Relaxed crystal structures

CuZnMoO5 (C2/m), relaxed in r2SCAN+U:
{"group": "C2/m", "cell": {"a": 9.608, "b": 6.459, "c": 8.257, "beta": 120.56}, "sites": [["Cu", "4e", 0.25, 0.25, 0], ["Zn", "4i", 0.0609, 0, 0.1983], ["Mo", "4i", 0.4021, 0, 0.6954], ["O", "4i", 0.1631, 0, 0.0441], ["O", "4i", 0.2563, 0, 0.455], ["O", "4i", 0.3106, 0, 0.8309], ["O", "8j", 0.0263, 0.2727, 0.7577]]}
